Relaxed structures: Fm-3m LiCl(100) on R-3m NaErS2(10-14)

5 cells of LiCl(100) on 2 of NaErS2(10-14), with [031] along [1-210]; the film is strained by −1.0% and −2.6% in the plane and +1.5% along its normal. The learned potential PET-MAD placed the film on the substrate, for up to three pairs of terminations. DFT then relaxed up to 6 Å on each side of the interface, with the rest of the substrate held and the rest of the film rigid, and the same atoms of each slab alone.

The interface (40 Cl, 14 Er, 40 Li, 14 Na and 28 S atoms), relaxed in r2SCAN+rVV10:
136
Lattice="7.828 0 0 0 7.9543 0 0 0 51.84" pbc="T T F"
S 1.96 6.401 6.758
S 5.874 6.401 6.758
Na 0.003 4.329 6.884
Na 3.917 4.329 6.884
S 1.958 2.152 6.965
S 5.872 2.152 6.965
Er 0.001 0.222 7.052
Er 3.915 0.222 7.052
S 0 0.381 9.697
S 3.914 0.381 9.697
Er 1.957 2.307 9.697
Er 5.871 2.307 9.697
Na 1.956 6.241 9.69
Na 5.87 6.241 9.69
S -0.001 4.182 9.79
S 3.913 4.182 9.79
Na 0 0.251 12.544
Na 3.914 0.251 12.544
S 1.957 2.354 12.465
S 5.871 2.354 12.465
Er 0 4.228 12.544
Er 3.914 4.228 12.544
S 1.957 6.102 12.623
S 5.871 6.102 12.623
Na 1.957 2.177 15.334
Na 5.871 2.177 15.334
S 0 4.28 15.255
S 3.914 4.28 15.255
Er 1.957 6.154 15.334
Er 5.871 6.154 15.334
S 0 0.073 15.413
S 3.914 0.073 15.413
S 1.957 6.206 18.044
S 5.871 6.206 18.044
Er 0 0.125 18.123
Er 3.914 0.125 18.123
Na 0 4.103 18.123
Na 3.914 4.103 18.123
S 1.957 1.999 18.202
S 5.871 1.999 18.202
S 3.914 0.171 20.833
S 7.825 0.181 20.835
Er 1.963 2.037 20.933
Er 5.865 2.042 20.923
Na 1.935 6.033 20.948
Na 5.878 6.024 20.947
S 0.006 3.907 20.999
S 3.904 3.937 20.992
S 2.005 2.123 23.648
S 5.844 2.13 23.633
Er 3.914 4.072 23.637
Na 7.791 7.9 23.644
Er 7.813 3.968 23.654
Na 3.896 7.925 23.661
S 5.875 5.798 23.81
S 1.886 5.83 23.867
Li 1.466 5.781 26.304
Cl 0.418 3.362 26.537
Cl 3.737 4.697 26.684
Cl 2.153 0.093 26.958
Li 2.872 2.399 26.956
Cl 5.239 1.631 27.074
Li 6.044 4.138 27.07
Cl 6.885 6.519 27.079
Li 4.57 7.233 27.136
Li 7.563 0.915 27.151
Li 2.121 0.042 29.476
Li 5.232 1.675 29.506
Cl 2.869 2.495 29.523
Li 6.89 6.459 29.508
Cl 7.63 0.943 29.593
Cl 6.036 4.07 29.553
Li 3.662 4.842 29.622
Cl 1.369 5.633 29.591
Cl 4.471 7.206 29.588
Li 0.563 3.334 29.675
Cl 2.127 0.094 32.143
Li 7.607 0.889 32.143
Cl 5.258 1.685 32.143
Li 2.91 2.48 32.143
Cl 0.562 3.275 32.143
Li 6.041 4.071 32.143
Cl 3.693 4.866 32.143
Li 1.345 5.662 32.143
Cl 6.824 6.457 32.143
Li 4.476 7.253 32.143
Li 2.127 0.094 34.722
Cl 7.607 0.889 34.722
Li 5.258 1.685 34.722
Cl 2.91 2.48 34.722
Li 0.562 3.275 34.722
Cl 6.041 4.071 34.722
Li 3.693 4.866 34.722
Cl 1.345 5.662 34.722
Li 6.824 6.457 34.722
Cl 4.476 7.253 34.722
Cl 2.127 0.094 37.3
Li 7.607 0.889 37.3
Cl 5.258 1.685 37.3
Li 2.91 2.48 37.3
Cl 0.562 3.275 37.3
Li 6.041 4.071 37.3
Cl 3.693 4.866 37.3
Li 1.345 5.662 37.3
Cl 6.824 6.457 37.3
Li 4.476 7.253 37.3
Li 2.127 0.094 39.879
Cl 7.607 0.889 39.879
Li 5.258 1.685 39.879
Cl 2.91 2.48 39.879
Li 0.562 3.275 39.879
Cl 6.041 4.071 39.879
Li 3.693 4.866 39.879
Cl 1.345 5.662 39.879
Li 6.824 6.457 39.879
Cl 4.476 7.253 39.879
Cl 2.127 0.091 42.428
Cl 5.258 1.682 42.428
Cl 0.561 3.273 42.428
Cl 3.693 4.864 42.428
Cl 6.824 6.455 42.428
Li 7.614 0.893 42.494
Li 2.917 2.484 42.494
Li 6.049 4.075 42.494
Li 1.352 5.666 42.494
Li 4.483 7.257 42.494
Li 2.13 0.095 44.877
Li 5.261 1.686 44.877
Li 0.564 3.276 44.877
Li 3.696 4.867 44.877
Li 6.827 6.458 44.877
Cl 7.608 0.887 45.059
Cl 2.911 2.478 45.059
Cl 6.042 4.069 45.059
Cl 1.346 5.66 45.059
Cl 4.477 7.25 45.059

The strained slab of Fm-3m LiCl(100) alone (40 Cl and 40 Li atoms), relaxed in r2SCAN+rVV10:
80
Lattice="7.828 0 0 0 7.9543 0 0 0 32" pbc="T T F"
Cl 0.557 3.282 6.946
Cl 3.686 4.871 6.948
Cl 6.82 6.465 6.95
Cl 2.125 0.1 6.96
Cl 5.252 1.693 6.951
Li 7.602 0.9 7.144
Li 2.906 2.482 7.144
Li 6.037 4.077 7.143
Li 1.337 5.663 7.145
Li 4.474 7.258 7.146
Li 2.118 0.1 9.499
Li 5.253 1.693 9.505
Li 0.558 3.285 9.502
Li 3.69 4.877 9.5
Li 6.819 6.467 9.505
Cl 7.6 0.897 9.585
Cl 2.904 2.487 9.586
Cl 6.037 4.078 9.584
Cl 1.339 5.672 9.585
Cl 4.473 7.257 9.586
Cl 2.122 0.104 12.138
Li 7.602 0.899 12.138
Cl 5.253 1.695 12.138
Li 2.905 2.49 12.138
Cl 0.557 3.286 12.138
Li 6.036 4.081 12.138
Cl 3.688 4.876 12.138
Li 1.339 5.672 12.138
Cl 6.819 6.467 12.138
Li 4.471 7.263 12.138
Li 2.122 0.104 14.716
Cl 7.602 0.899 14.716
Li 5.253 1.695 14.716
Cl 2.905 2.49 14.716
Li 0.557 3.286 14.716
Cl 6.036 4.081 14.716
Li 3.688 4.876 14.716
Cl 1.339 5.672 14.716
Li 6.819 6.467 14.716
Cl 4.471 7.263 14.716
Cl 2.122 0.104 17.295
Li 7.602 0.899 17.295
Cl 5.253 1.695 17.295
Li 2.905 2.49 17.295
Cl 0.557 3.286 17.295
Li 6.036 4.081 17.295
Cl 3.688 4.876 17.295
Li 1.339 5.672 17.295
Cl 6.819 6.467 17.295
Li 4.471 7.263 17.295
Li 2.122 0.104 19.873
Cl 7.602 0.899 19.873
Li 5.253 1.695 19.873
Cl 2.905 2.49 19.873
Li 0.557 3.286 19.873
Cl 6.036 4.081 19.873
Li 3.688 4.876 19.873
Cl 1.339 5.672 19.873
Li 6.819 6.467 19.873
Cl 4.471 7.263 19.873
Cl 2.122 0.102 22.423
Cl 5.253 1.692 22.423
Cl 0.556 3.283 22.423
Cl 3.687 4.874 22.423
Cl 6.819 6.465 22.423
Li 7.609 0.903 22.489
Li 2.912 2.494 22.489
Li 6.043 4.085 22.489
Li 1.347 5.676 22.489
Li 4.478 7.267 22.489
Li 2.125 0.105 24.871
Li 5.256 1.696 24.871
Li 0.559 3.287 24.871
Li 3.69 4.877 24.871
Li 6.822 6.468 24.871
Cl 7.603 0.897 25.054
Cl 2.906 2.488 25.054
Cl 6.037 4.079 25.054
Cl 1.34 5.67 25.054
Cl 4.472 7.26 25.054
